Relaxed surfaces of In2AlN3 (I-4m2)

Miller indices refer to the conventional cell with roughly a = 3.4 Å, c = 14.4 Å. A slab's termination, or an adsorbate's site, needn't be the most stable one. Unless it was free, the lattice is the bulk crystal's, which may come from another functional.

A (116) slab (7 Al, 14 In and 21 N atoms), relaxed in r2SCAN+rVV10:
42
Lattice="4.7543 0 0 0 10.1414 0 0 0 24.8354" pbc="T T F"
N 3.584 0.143 7.188
N 3.299 6.622 7.271
In 2.551 8.515 7.361
In 2.526 1.875 7.546
N 3.633 3.602 7.561
Al 2.558 5.041 7.677
N 1.141 4.946 8.894
In 4.753 6.76 8.856
N 1.132 8.559 8.975
In 4.712 0.179 9.053
Al 4.751 3.426 9.05
N 1.179 1.928 9.222
N 3.545 3.283 10.587
In 2.376 5.088 10.685
N 3.562 6.865 10.683
Al 2.363 1.771 10.76
In 2.345 8.626 10.773
N 3.55 0.263 10.891
N 1.171 1.619 12.264
Al 4.73 0.112 12.418
In 4.729 3.396 12.369
N 1.152 5.182 12.418
In 4.729 6.968 12.466
N 1.171 8.745 12.571
N 3.55 10.101 13.944
In 2.345 1.739 14.063
Al 2.363 8.593 14.075
N 3.562 3.499 14.152
In 2.376 5.276 14.15
N 3.545 7.081 14.249
N 1.179 8.437 15.613
In 4.712 0.044 15.783
Al 4.751 6.939 15.785
N 1.132 1.806 15.86
N 1.141 5.419 15.941
In 4.753 3.605 15.979
Al 2.558 5.324 17.159
N 3.633 6.763 17.274
In 2.526 8.49 17.289
In 2.551 1.85 17.474
N 3.584 0.08 17.647
N 3.299 3.742 17.564

A (100) slab (7 Al, 14 In and 21 N atoms), relaxed in r2SCAN+rVV10:
42
Lattice="3.3618 0 0 0 14.4208 0 0 0 24.4255" pbc="T T F"
N 0 10.835 7.026
N 0 6.443 7.153
N 0 0.928 7.282
In 1.681 2.069 7.311
In 1.681 11.995 7.283
Al 1.681 7.101 7.462
In 0 4.952 8.724
N 1.681 3.639 8.756
In 0 9.56 8.755
N 1.681 8.253 8.934
N 1.681 13.462 8.861
Al 0 14.399 8.9
In 1.681 2.329 10.519
N 0 6.248 10.498
Al 1.681 7.223 10.55
N 0 10.813 10.529
N 0 0.985 10.553
In 1.681 12.118 10.56
Al 0 0.027 12.213
N 1.681 3.627 12.213
In 0 4.956 12.213
N 1.681 8.155 12.213
In 0 9.494 12.213
N 1.681 13.493 12.213
N 0 0.985 13.873
In 1.681 2.329 13.907
N 0 6.248 13.927
Al 1.681 7.223 13.876
N 0 10.813 13.897
In 1.681 12.118 13.865
N 1.681 8.253 15.491
Al 0 14.399 15.526
N 1.681 13.462 15.565
N 1.681 3.639 15.669
In 0 4.952 15.701
In 0 9.56 15.67
Al 1.681 7.101 16.963
N 0 0.928 17.144
In 1.681 2.069 17.114
In 1.681 11.995 17.142
N 0 6.443 17.273
N 0 10.835 17.399

A (101) slab (5 Al, 10 In and 15 N atoms), relaxed in r2SCAN+rVV10 with the first 14 atoms held:
30
Lattice="3.3618 0 0 -1.6809 7.4038 0 0 0 29.8078" pbc="T T F"
N 1.681 2.748 11.478
In 0 4.032 11.778
N 1.681 7.184 12.512
In 1.681 1.082 12.816
N 0 4.952 13.718
Al 1.681 5.877 13.934
N 1.681 1.985 14.752
In 0 3.269 15.052
N 1.681 6.42 15.786
In 1.681 0.318 16.09
N 0 4.189 16.992
Al 1.681 5.114 17.208
N 1.681 1.221 18.026
In 0 2.506 18.326
N 0 6.676 7.253
Al 1.681 7.22 7.69
N 1.681 3.558 8.207
In 0 4.779 8.329
N 0 0.6 9.376
In 1.681 1.915 9.485
N 0 5.699 10.427
Al 1.681 6.615 10.676
N 1.681 5.693 19.059
In 0 6.999 19.396
N 0 3.425 20.282
Al 1.681 4.366 20.439
N 1.681 0.522 21.477
In 0 1.813 21.668
N 1.681 4.903 22.239
In 0 6.04 22.504

A (102) slab (7 Al, 14 In and 21 N atoms), relaxed in r2SCAN+rVV10 with the first 16 atoms held:
42
Lattice="3.3618 0 0 0 15.9113 0 0 0 24.8481" pbc="T T F"
N 1.681 1.847 10.618
Al 1.681 5.825 10.618
N 0 14.641 11.019
In 0 3.042 11.176
In 1.681 15.852 11.584
N 1.681 12.209 11.74
N 0 9.092 12.142
Al 0 13.07 12.142
N 1.681 5.975 12.543
In 1.681 10.288 12.699
In 0 7.186 13.108
N 0 3.543 13.264
N 1.681 0.426 13.665
Al 1.681 4.404 13.665
N 0 13.22 14.066
In 0 1.622 14.223
N 0 6.623 7.285
N 1.681 3.396 7.656
Al 1.681 7.054 7.815
In 0 4.559 7.974
N 0 0.261 8.291
In 1.681 1.461 8.393
N 1.681 13.745 8.848
N 0 10.56 9.13
Al 0 14.533 9.098
In 1.681 11.744 9.486
N 1.681 7.438 9.644
In 0 8.693 9.99
N 0 4.978 10.231
In 1.681 14.442 14.656
N 1.681 10.77 14.836
Al 0 11.665 15.17
N 0 7.635 15.345
N 1.681 4.615 15.567
In 1.681 8.848 15.64
Al 1.681 2.999 16.393
In 0 5.757 16.45
N 0 2.157 16.478
N 1.681 14.964 16.827
N 0 11.847 17.037
In 1.681 12.919 17.466
In 0 0.19 17.559
